Relaxed structures from a DFT study of these cases:
- a Ga vacancy with added H near the interface of amorphous Al2O3 on amorphous InGa3Zn2O8
- a Ga vacancy near the interface of amorphous Al2O3 on amorphous InGa3Zn2O8

They can include metastable forms and reference structures, such as a clean host or a free molecule. Learned potentials proposed many of the starting structures, and made any amorphous part.

A periodic cell (Al52Ga29HIn10O158Zn20), relaxed in r2SCAN:
270
Lattice="11 0 0 0 11 0 0 0 25.3497" pbc="T T T"
Ga 8.384 3.841 0.171
O 7.853 9.357 0.244
O 0.318 9.866 0.266
In 2.558 3.881 0.437
Zn 7.54 0.343 0.706
Zn 3.64 0.613 0.711
O 5.634 7.156 0.746
Ga 9.6 9.066 0.892
Ga 5.573 5.224 1.062
O 8.942 5.401 1.101
Ga 3.477 7.313 1.076
O 5.817 3.2 1.244
O 3.709 5.437 1.189
In 10.967 6.157 1.201
O 1.527 7.673 1.208
O 9.062 2.719 1.498
Zn 0.005 2.842 1.612
O 0.417 0.958 1.724
O 3.04 2.257 1.696
O 3.345 10.016 1.761
Zn 1.483 9.625 1.887
O 9.001 10.519 2.11
O 6.297 0.388 2.229
O 0.769 4.459 2.297
O 9.851 7.759 2.281
Ga 6.025 2.131 2.691
Zn 8.253 6.329 2.676
O 5.99 5.515 2.931
O 3.939 7.73 2.901
Ga 10.331 0.336 3.085
Zn 8.83 3.494 3.185
O 7.293 7.893 3.235
In 7.293 9.939 3.397
Ga 2.841 1.99 3.481
Ga 3.865 9.751 3.512
Ga 5.624 7.294 3.613
O 0.392 9.789 3.566
O 0.928 6.736 3.942
Ga 10.657 8.054 3.93
O 7.3 2.503 3.984
O 4.647 2.58 3.957
O 2.943 0.308 4.138
Zn 4.747 4.63 4.065
Ga 1.193 4.82 4.054
O 8.874 5.123 4.122
O 9.938 1.767 4.21
O 5.468 9.538 4.387
O 1.672 2.895 4.539
Zn 2.769 7.107 4.521
O 3.011 5.164 4.676
O 8.557 10.601 4.935
Zn 1.638 10.305 5.089
Ga 8.235 1.421 5.214
O 3.018 8.89 5.163
O 5.148 7.084 5.443
O 9.887 7.962 5.576
Ga 5.437 2.446 5.68
Zn 10.82 2.707 5.7
O 5.951 4.267 5.814
O 0.371 4.646 5.767
In 7.993 4.727 5.932
O 6.586 1.11 6.155
Ga 4.749 8.821 6.154
O 8.797 2.745 6.483
In 2.329 3.936 6.527
Zn 10.619 6.299 6.523
O 0.464 10.415 6.545
In 8.812 9.386 6.64
O 3.98 2.55 6.804
Zn 4.92 5.74 6.848
O 4.511 10.475 7.049
O 6.796 9.03 7.169
O 0.968 2.37 7.315
O 8.968 5.745 7.386
O 1.113 7.188 7.363
Zn 1.663 0.561 7.62
Ga 0.706 8.898 7.614
Ga 6.293 10.823 7.611
O 3.292 5.252 7.712
O 8.456 0.096 8.047
O 4.149 8.104 8.071
O 5.987 5.945 8.428
Ga 4.398 2.104 8.529
In 8.038 2.208 8.461
O 9.993 8.983 8.454
Zn 2.633 6.83 8.598
O 6.079 1.383 8.731
O 1.928 9.722 8.687
Ga 3.81 9.889 8.752
O 3.157 0.851 8.957
Ga 0.367 2.632 9.071
In 6.096 7.909 9.106
Zn 8.899 5.066 9.187
O 9.694 3.176 9.407
O 7.339 3.874 9.545
O 5.588 9.956 9.547
O 0.112 0.808 9.576
O 1.558 3.863 9.679
Ga 9.512 10.81 9.651
Ga 5.775 4.752 9.771
O 4.472 3.403 9.853
Ga 9.641 7.885 9.916
O 7.875 7.499 10.104
Zn 1.744 0.038 10.29
O 10.143 6.172 10.272
O 1.876 7.088 10.445
O 8.242 0.972 10.525
Zn 6.316 0.427 10.613
Ga 2.901 3.283 10.837
O 5.191 7.143 11.02
O 9.956 9.464 10.968
O 2.989 9.816 11.126
In 0.891 5.365 11.172
O 5.773 5.825 11.398
O 2.302 1.654 11.458
In 9.123 2.605 11.577
Zn 7.986 6.36 11.708
Ga 2.228 8.286 11.779
O 10.994 3.474 11.965
O 2.888 4.626 12.031
O 5.249 1.115 12.065
H 4.364 7.454 12.144
O 8.364 4.55 12.162
Zn 3.592 0.212 12.379
O 10.23 1.056 12.841
Ga 1.006 1.573 12.812
Ga 9.98 9.18 12.808
O 3.627 7.632 12.873
O 8.527 7.903 12.94
Zn 4.489 4.911 12.962
O 0.712 8.36 13.006
O 0.43 5.699 13.275
O 1.938 0.051 13.443
Ga 6.102 2.006 13.393
O 6.008 3.845 13.524
O 7.969 2.187 13.573
Al 0.034 4.057 13.668
Al 7.878 4.116 13.791
O 6.696 10.261 13.852
O 1.232 2.84 14.089
Ga 7.278 8.59 14.09
Al 0.678 7.076 14.282
O 9.688 10.01 14.435
Ga 9.439 0.989 14.598
O 9.547 3.99 14.611
O 7.556 5.67 14.709
Al 3.817 7.56 14.672
O 4.284 5.75 14.837
O 5.812 7.665 14.948
O 5.518 1.511 15.114
O 2.168 6.817 15.135
O 3.385 9.316 15.069
Al 2.037 10.516 15.087
Al 6.487 0.039 15.39
O 10.336 7.338 15.406
Al 5.929 5.794 15.515
O 3.235 3.47 15.594
Al 1.565 2.571 15.835
Al 2.634 5.147 15.768
Al 8.767 6.514 15.765
O 8.121 0.431 15.948
O 10.556 1.887 15.931
O 8.155 8.295 15.9
O 2.363 0.973 16.011
Al 10.011 9.063 15.981
O 0.734 9.705 16.008
Al 4.756 2.812 16.14
O 0.861 4.318 16.132
Al 9.916 3.579 16.39
O 5.874 4.187 16.413
O 5.762 9.875 16.473
Al 4.103 9.435 16.681
Al 6.446 8.209 16.767
O 9.052 5.193 16.915
O 8.158 2.901 16.974
O 4.297 7.735 17.048
O 6.794 6.41 17.091
Al 7.379 4.436 17.348
Al 8.095 1.258 17.518
O 2.756 5.407 17.525
O 4.433 1.997 17.647
Al 1.248 9.671 17.735
O 2.989 10.241 17.651
O 1.655 2.548 17.797
Al 2.81 1.073 17.903
O 10.254 9.141 18.015
Al 1.309 4.396 18.145
Al 3.036 7.04 18.122
O 10.4 3.479 18.213
O 1.536 7.999 18.169
O 6.646 0.629 18.312
O 6.953 8.562 18.427
O 9.473 0.843 18.529
Al 0.045 1.832 18.547
O 0.238 5.762 18.528
O 0.985 0.209 18.592
Al 9.593 5.074 18.92
Al 7.37 6.858 18.914
Al 10.889 7.45 18.904
O 9.119 6.902 19.024
O 7.6 4.841 19.057
Al 5.259 1.591 19.193
Al 9.576 10.256 19.336
Al 6.498 10.09 19.375
O 3.533 0.964 19.653
O 4.859 9.375 19.674
O 3.575 6.849 19.769
O 1.998 4.28 19.976
O 6.088 2.947 20.109
O 6.072 6.479 20.072
O 8.08 10.06 20.218
O 0.591 1.895 20.264
Al 1.098 0.152 20.482
Al 6.249 4.736 20.517
O 5.851 0.497 20.611
O 9.884 4.733 20.647
O 0.316 7.516 20.627
O 2.239 9.759 20.585
Al 5.024 7.856 20.665
Al 3.909 10.508 20.673
Al 3.043 5.507 20.762
O 10.561 10.3 20.767
Al 1.445 3.077 21.176
O 4.47 4.617 21.362
Al 6.677 1.858 21.47
Al 0.159 5.842 21.503
Al 1.858 8.155 21.516
O 6.369 8.581 21.646
O 1.915 6.257 21.891
O 3.704 8.205 21.908
Al 7.726 9.571 21.895
O 8.36 2.345 21.957
O 7.292 4.889 22.025
Al 8.986 4.229 22.122
O 2.791 2.458 22.224
O 1.127 0.377 22.288
O 0.544 4.006 22.346
O 4.047 10.954 22.48
Al 10.748 10.152 22.591
Al 4.227 3.411 22.65
O 9.888 6.037 22.739
O 9.213 9.044 22.72
O 5.723 2.479 22.835
O 7.224 0.086 22.867
Al 2.601 0.835 23.04
O 0.939 8.799 23.031
Al 8.554 1.351 23.446
O 5.097 6.375 23.427
Al 6.665 5.745 23.463
Al 9.335 7.457 23.539
Al 4.3 7.89 23.509
Al 5.493 10.795 23.541
O 10.053 0.458 23.873
O 9.374 3.749 23.901
Al 0.144 3.946 24.027
O 7.674 7.091 24.057
O 5.462 9.134 24.17
O 4.111 3.469 24.418
O 2.218 0.522 24.702
O 2.99 7.984 24.682
O 7.599 1.929 24.842
Al 5.774 2.621 24.772
O 6.696 4.543 24.829
Al 1.17 8.352 24.778
O 5.22 0.864 24.925
O 0.629 2.566 25.029
O 1.001 5.14 24.984
O 10.362 7.681 24.973
Al 6.655 8.171 25.075
Al 0.496 0.717 25.203

A periodic cell (Al52Ga29HIn10O158Zn20, charge -2), relaxed in r2SCAN:
270
Lattice="11 0 0 0 11 0 0 0 25.3497" pbc="T T T"
Ga 8.364 3.877 0.235
O 7.854 9.332 0.241
O 0.277 9.873 0.28
In 2.511 3.874 0.428
Zn 7.55 0.293 0.709
Zn 3.6 0.659 0.691
O 5.634 7.167 0.809
Ga 9.576 9.05 0.936
Ga 5.535 5.208 0.983
Ga 3.399 7.311 1.036
O 5.767 3.161 1.221
O 3.674 5.445 1.164
O 8.922 5.438 1.181
O 1.486 7.694 1.21
In 10.958 6.149 1.257
O 8.991 2.796 1.61
O 2.984 2.276 1.692
Zn 10.941 2.842 1.71
O 3.288 10.082 1.738
O 0.347 0.951 1.758
Zn 1.434 9.698 1.898
O 8.975 10.517 2.133
O 6.27 0.326 2.18
O 9.86 7.756 2.343
O 0.769 4.451 2.361
Ga 6.03 2.067 2.637
O 5.982 5.472 2.832
Zn 8.291 6.37 2.808
O 3.893 7.798 2.807
Ga 10.272 0.343 3.163
O 7.249 7.964 3.162
Zn 8.712 3.627 3.293
Ga 5.596 7.263 3.321
Ga 2.818 2.003 3.478
Ga 3.828 9.834 3.471
In 7.28 9.989 3.483
O 0.374 9.799 3.595
O 7.288 2.408 3.94
O 4.651 2.495 3.905
O 0.994 6.703 3.916
Zn 4.787 4.534 3.968
Ga 10.728 8.032 3.965
O 2.833 0.326 4.124
Ga 1.295 4.795 4.115
O 10.008 1.845 4.253
O 8.726 5.193 4.323
O 5.409 9.779 4.396
Zn 2.827 7.128 4.452
O 1.747 2.936 4.59
O 3.127 5.181 4.748
O 8.683 10.668 4.907
O 2.965 8.938 5.09
Zn 1.579 10.342 5.14
Ga 8.31 1.5 5.228
O 5.1 7.235 5.162
Ga 5.483 2.406 5.622
O 5.929 4.215 5.649
O 10.004 7.945 5.616
Zn 10.776 2.841 5.824
O 0.552 4.675 5.87
Ga 4.664 8.898 6.016
O 6.677 1.127 6.171
In 7.85 4.955 6.256
Zn 4.84 5.852 6.417
O 8.81 2.827 6.496
Zn 10.778 6.318 6.62
In 2.434 3.895 6.662
In 9.149 9.542 6.677
O 0.478 10.28 6.656
O 4.045 2.475 6.794
O 4.603 10.485 7.034
O 7.092 9.132 7.121
O 0.971 2.361 7.392
O 1.423 7.081 7.356
O 9.254 5.683 7.518
Ga 6.386 10.798 7.542
O 6.378 6.021 7.591
Ga 0.874 8.736 7.738
Zn 1.551 0.514 7.788
O 3.701 5.161 7.818
O 4.275 8.09 7.852
O 8.743 0.17 8.096
Ga 4.479 1.974 8.512
In 8.064 2.221 8.47
O 10.148 8.791 8.455
O 6.161 1.252 8.749
Zn 2.906 6.793 8.729
In 6.31 7.839 8.726
Ga 3.927 9.838 8.73
O 2.053 9.655 8.757
O 3.219 0.768 8.961
O 7.184 4.024 9.047
Ga 5.518 4.855 8.955
Ga 0.368 2.685 9.169
Zn 8.874 5.122 9.322
O 9.659 3.175 9.511
O 5.664 9.808 9.547
O 1.638 3.893 9.634
O 0.231 0.82 9.657
O 4.545 3.355 9.72
Ga 9.573 10.887 9.785
O 5.12 6.383 9.963
O 7.898 7.269 9.952
Ga 9.644 7.84 9.954
Zn 1.901 0.052 10.386
O 10.233 6.172 10.365
O 2.01 7.143 10.473
O 8.24 0.987 10.573
Zn 6.321 0.341 10.667
Ga 3.036 3.314 10.793
H 5.49 6.56 10.887
O 9.861 9.451 10.972
In 1.002 5.407 11.196
O 3.083 9.831 11.25
O 2.4 1.715 11.482
In 9.177 2.578 11.657
Zn 7.867 6.332 11.769
O 2.987 4.705 11.916
Ga 2.298 8.304 11.902
O 0.078 3.483 11.956
O 5.286 1.227 12.065
O 8.329 4.497 12.085
O 6.014 6.799 12.356
Zn 3.692 0.224 12.505
Zn 4.266 5.863 12.671
O 10.276 1.104 12.85
Ga 1.072 1.597 12.813
Ga 9.868 9.087 12.842
O 8.434 7.909 12.888
O 0.641 8.347 13.01
O 3.416 7.577 13.126
O 0.577 5.672 13.307
Ga 6.059 2.195 13.417
O 1.972 0.078 13.477
O 7.944 2.207 13.526
Ga 6.637 8.217 13.461
Al 0.113 4.05 13.67
O 6.077 4.026 13.728
O 6.435 10.021 13.667
Al 7.976 4.134 13.784
O 1.273 2.823 14.126
Al 0.696 7.073 14.314
O 9.705 10.049 14.405
Ga 9.448 0.973 14.596
O 9.613 3.932 14.568
O 7.652 5.636 14.75
O 4.117 5.679 14.832
Al 3.708 7.512 14.915
O 5.475 1.457 15.05
Al 5.859 5.418 15.035
O 5.775 7.5 15.014
O 3.334 9.333 15.146
Al 1.98 10.485 15.118
Al 6.425 10.885 15.184
O 10.292 7.308 15.348
O 2.05 6.796 15.367
O 3.202 3.396 15.69
O 8.01 0.434 15.82
Al 2.611 5.089 15.815
Al 1.548 2.528 15.883
Al 8.697 6.566 15.884
Al 9.937 9.021 15.894
O 10.529 1.852 15.951
O 0.664 9.678 16.049
O 2.304 0.919 16.072
O 8.251 8.332 16.076
Al 4.742 2.745 16.162
O 0.826 4.256 16.185
Al 9.915 3.572 16.392
O 5.828 4.165 16.405
O 5.75 9.816 16.41
Al 6.537 8.151 16.65
Al 4.092 9.424 16.738
O 8.127 2.91 16.929
O 9.114 5.168 16.939
O 4.144 7.691 16.988
O 6.967 6.395 17.143
Al 7.356 4.502 17.293
Al 8.034 1.238 17.419
O 2.718 5.322 17.592
O 4.409 1.924 17.663
O 2.959 10.198 17.731
Al 1.184 9.62 17.778
Al 2.767 1.026 17.939
O 1.618 2.501 17.85
Al 2.966 6.981 18.113
O 10.37 3.441 18.247
Al 1.259 4.348 18.181
O 1.498 7.957 18.232
O 10.281 9.105 18.157
O 6.624 0.614 18.312
O 6.859 8.555 18.4
O 9.406 0.798 18.478
O 0.946 0.179 18.634
Al 10.993 1.791 18.556
O 0.216 5.728 18.624
Al 9.547 5.037 18.932
Al 7.354 6.881 18.883
Al 10.846 7.436 18.951
O 7.586 4.764 19.061
O 9.089 6.87 19.096
Al 5.238 1.563 19.205
Al 6.47 10.073 19.328
Al 9.53 10.238 19.353
O 3.503 0.95 19.696
O 4.838 9.367 19.714
O 3.56 6.819 19.764
O 1.971 4.234 20.022
O 6.037 2.934 20.13
O 6.073 6.466 20.066
O 8.024 9.996 20.225
O 0.528 1.873 20.293
Al 1.043 0.135 20.505
Al 6.271 4.724 20.475
O 5.842 0.487 20.63
O 2.19 9.741 20.629
O 9.849 4.702 20.679
O 0.265 7.517 20.683
Al 4.997 7.822 20.653
Al 3.86 10.484 20.686
Al 3.017 5.481 20.76
O 10.485 10.331 20.813
Al 1.394 3.046 21.206
O 4.453 4.628 21.391
Al 6.644 1.86 21.47
Al 0.117 5.83 21.497
Al 1.815 8.129 21.535
O 6.314 8.515 21.723
O 1.878 6.224 21.893
O 3.67 8.157 21.912
Al 7.675 9.525 21.9
O 8.325 2.328 21.996
O 7.268 4.875 22.032
O 2.764 2.443 22.248
Al 8.96 4.21 22.151
O 1.089 0.365 22.314
O 0.492 3.959 22.392
O 4.007 10.921 22.499
Al 10.701 10.146 22.611
Al 4.203 3.405 22.651
O 9.17 9.028 22.741
O 9.877 6.027 22.769
O 7.191 0.043 22.894
O 5.7 2.469 22.851
Al 2.566 0.822 23.051
O 0.893 8.792 23.055
Al 8.499 1.308 23.465
Al 6.644 5.739 23.457
O 5.072 6.363 23.539
Al 4.283 7.886 23.509
Al 5.46 10.769 23.545
Al 9.316 7.447 23.562
O 10.012 0.452 23.9
O 9.319 3.782 23.955
Al 0.088 3.957 24.066
O 7.654 7.07 24.076
O 5.428 9.122 24.211
O 4.089 3.475 24.424
O 2.158 0.556 24.715
O 2.949 7.989 24.667
Al 5.752 2.591 24.769
O 6.685 4.543 24.843
Al 1.119 8.358 24.795
O 5.169 0.856 24.907
O 7.58 1.897 24.875
O 0.965 5.15 25.013
O 10.327 7.674 25.01
O 0.552 2.587 25.094
Al 6.639 8.155 25.093
Al 0.437 0.736 25.231

A periodic cell (Al52Ga29HIn10O158Zn20, charge -2), relaxed in r2SCAN:
270
Lattice="11 0 0 0 11 0 0 0 25.3497" pbc="T T T"
Ga 8.362 3.88 0.238
O 7.86 9.334 0.243
O 0.282 9.872 0.29
In 2.505 3.87 0.437
Zn 7.558 0.292 0.712
Zn 3.599 0.65 0.689
O 5.628 7.166 0.794
Ga 9.58 9.048 0.945
Ga 5.535 5.203 0.974
Ga 3.413 7.309 1.024
O 5.771 3.152 1.218
O 3.676 5.441 1.157
O 8.932 5.439 1.176
O 1.496 7.691 1.206
In 10.966 6.151 1.26
O 8.972 2.797 1.622
O 2.985 2.265 1.69
Zn 10.919 2.838 1.708
O 3.288 10.078 1.741
O 0.347 0.954 1.762
Zn 1.438 9.675 1.91
O 8.982 10.515 2.143
O 6.271 0.308 2.177
O 0.776 4.437 2.342
O 9.865 7.755 2.349
Ga 6.031 2.05 2.628
O 5.997 5.464 2.815
Zn 8.298 6.358 2.809
O 3.907 7.794 2.793
O 7.256 7.958 3.141
Ga 10.287 0.334 3.169
Zn 8.687 3.616 3.31
Ga 5.607 7.252 3.31
Ga 2.824 1.984 3.474
Ga 3.838 9.825 3.471
In 7.287 9.98 3.486
O 0.379 9.79 3.608
O 7.282 2.373 3.948
O 4.654 2.484 3.89
Zn 4.794 4.525 3.947
O 0.984 6.696 3.891
Ga 10.72 8.024 3.982
O 2.837 0.309 4.13
Ga 1.29 4.787 4.094
O 10.006 1.823 4.268
O 8.712 5.185 4.33
Zn 2.826 7.109 4.407
O 5.418 9.761 4.402
O 1.752 2.92 4.584
O 3.121 5.171 4.682
O 8.677 10.632 4.937
O 5.122 7.207 5.146
O 2.972 8.907 5.072
Ga 8.318 1.469 5.238
Zn 1.595 10.314 5.157
Ga 5.499 2.396 5.601
O 5.932 4.206 5.633
O 10.016 7.924 5.642
Zn 10.732 2.861 5.842
O 0.543 4.669 5.84
Ga 4.664 8.855 6.01
O 6.679 1.11 6.171
In 7.838 4.96 6.273
Zn 4.84 5.836 6.407
O 8.791 2.814 6.5
In 2.434 3.834 6.592
Zn 10.801 6.295 6.659
In 9.133 9.501 6.714
O 0.526 10.232 6.693
O 4.054 2.416 6.762
O 4.589 10.46 7.016
O 7.088 9.107 7.21
O 0.948 2.364 7.392
O 1.43 7.035 7.444
O 9.265 5.646 7.531
Ga 6.369 10.775 7.499
O 6.368 6.02 7.6
O 3.673 5.08 7.732
Zn 1.512 0.509 7.799
O 4.255 8.071 7.812
Ga 0.895 8.697 7.802
O 8.797 0.179 8.093
Ga 4.467 1.937 8.489
In 8.044 2.195 8.477
O 10.151 8.782 8.486
O 6.144 1.185 8.749
Ga 3.904 9.811 8.695
Zn 2.992 6.71 8.772
In 6.207 7.779 8.846
O 3.186 0.747 8.928
Ga 5.475 4.833 8.935
O 2.051 9.602 8.86
O 7.152 3.998 9.029
Ga 0.352 2.695 9.166
Zn 8.842 5.112 9.334
O 9.638 3.161 9.527
O 5.56 9.746 9.628
O 0.243 0.829 9.671
O 4.525 3.307 9.7
O 1.61 3.901 9.66
Ga 9.587 10.886 9.79
O 4.901 6.296 9.908
O 7.884 7.25 9.964
Ga 9.627 7.831 9.976
Zn 1.93 0.077 10.392
O 10.223 6.163 10.365
O 1.99 7.146 10.53
O 8.225 0.96 10.577
Zn 6.296 0.295 10.666
Ga 3.037 3.349 10.796
O 9.888 9.452 10.991
In 0.98 5.394 11.205
O 3.047 9.853 11.357
O 2.41 1.747 11.5
In 9.162 2.569 11.658
Zn 7.82 6.346 11.768
O 3.042 4.79 11.873
Zn 4.48 6.06 11.855
Ga 2.135 8.37 11.877
O 0.07 3.472 11.985
O 5.294 1.212 12.08
O 8.331 4.506 12.081
O 6.088 6.929 12.447
Zn 3.657 0.316 12.543
O 10.265 1.085 12.844
Ga 1.045 1.63 12.806
H 4.249 8.32 12.781
O 8.532 7.898 12.933
Ga 9.88 9.149 12.866
O 3.554 7.694 13.035
O 0.651 8.369 13.068
O 0.536 5.693 13.31
Ga 6.077 2.182 13.421
O 1.943 0.115 13.497
O 7.962 2.202 13.538
Ga 6.79 8.24 13.582
O 6.099 4.01 13.701
Al 0.105 4.064 13.696
O 6.495 10.038 13.708
Al 7.982 4.147 13.781
O 1.273 2.84 14.131
Al 0.642 7.068 14.356
O 9.718 10.069 14.447
Ga 9.444 0.988 14.608
O 9.602 3.944 14.582
O 7.633 5.653 14.746
Al 5.827 5.38 14.944
O 4.117 5.701 14.916
Al 3.775 7.476 14.994
O 5.478 1.463 15.057
O 5.764 7.553 15.051
O 3.348 9.331 15.124
Al 1.982 10.49 15.122
Al 6.438 10.905 15.22
O 2.069 6.823 15.294
O 10.279 7.314 15.422
O 3.2 3.397 15.699
Al 2.633 5.099 15.803
O 8.019 0.449 15.85
Al 1.548 2.537 15.885
Al 8.659 6.578 15.913
O 10.532 1.867 15.955
Al 9.932 9.037 15.953
O 2.308 0.925 16.077
O 8.22 8.359 16.051
O 0.679 9.678 16.053
Al 4.745 2.756 16.165
O 0.822 4.272 16.177
Al 9.908 3.582 16.401
O 5.84 4.166 16.377
O 5.746 9.845 16.442
Al 6.526 8.168 16.675
Al 4.087 9.45 16.731
O 8.128 2.923 16.944
O 9.106 5.174 16.947
O 4.121 7.716 16.999
O 6.988 6.418 17.158
Al 7.344 4.517 17.288
Al 8.033 1.258 17.442
O 2.697 5.348 17.582
O 4.412 1.937 17.669
O 2.957 10.212 17.731
O 1.617 2.511 17.85
Al 1.191 9.636 17.776
Al 2.771 1.043 17.939
Al 2.952 6.996 18.126
O 10.252 9.119 18.121
O 10.374 3.452 18.25
Al 1.251 4.363 18.173
O 1.485 7.974 18.238
O 6.625 0.629 18.328
O 6.861 8.567 18.417
O 9.408 0.816 18.491
O 0.938 0.184 18.635
Al 10.995 1.802 18.56
O 0.208 5.74 18.621
Al 9.54 5.045 18.932
Al 7.354 6.889 18.899
Al 10.838 7.444 18.951
O 7.578 4.776 19.062
O 9.088 6.883 19.107
Al 5.236 1.574 19.212
Al 6.465 10.085 19.341
Al 9.527 10.25 19.351
O 3.499 0.96 19.697
O 4.832 9.374 19.714
O 3.554 6.827 19.768
O 1.966 4.245 20.02
O 6.04 2.938 20.137
O 6.066 6.473 20.073
O 8.025 10.014 20.23
O 0.529 1.879 20.294
Al 1.042 0.14 20.505
Al 6.269 4.729 20.48
O 5.832 0.492 20.638
O 2.191 9.748 20.629
O 9.845 4.709 20.678
O 0.264 7.526 20.681
Al 4.994 7.832 20.655
Al 3.859 10.495 20.688
Al 3.014 5.486 20.764
O 10.489 10.325 20.806
Al 1.393 3.054 21.206
O 4.449 4.629 21.391
Al 6.645 1.862 21.477
Al 0.113 5.837 21.496
Al 1.815 8.136 21.536
O 6.314 8.528 21.716
O 1.874 6.231 21.894
O 3.669 8.164 21.913
Al 7.677 9.533 21.902
O 8.327 2.33 21.998
O 7.269 4.878 22.033
O 2.76 2.449 22.249
Al 8.962 4.213 22.153
O 1.085 0.369 22.312
O 0.485 3.962 22.391
O 4.003 10.926 22.501
Al 10.701 10.148 22.611
Al 4.201 3.409 22.656
O 9.171 9.031 22.741
O 9.875 6.032 22.768
O 7.191 0.049 22.893
O 5.699 2.474 22.854
Al 2.562 0.827 23.051
O 0.893 8.796 23.056
Al 8.503 1.31 23.467
Al 6.646 5.742 23.457
O 5.073 6.363 23.524
Al 4.287 7.888 23.506
Al 5.46 10.771 23.543
Al 9.317 7.451 23.565
O 10.013 0.45 23.903
O 9.318 3.785 23.958
Al 0.088 3.958 24.067
O 7.653 7.075 24.075
O 5.433 9.123 24.206
O 4.087 3.474 24.428
O 2.155 0.556 24.714
O 2.952 7.992 24.662
Al 5.75 2.587 24.771
O 6.686 4.546 24.842
Al 1.122 8.361 24.795
O 5.168 0.854 24.906
O 7.581 1.896 24.877
O 0.967 5.151 25.01
O 10.33 7.676 25.011
O 0.545 2.584 25.095
Al 6.642 8.161 25.094
Al 0.439 0.733 25.238
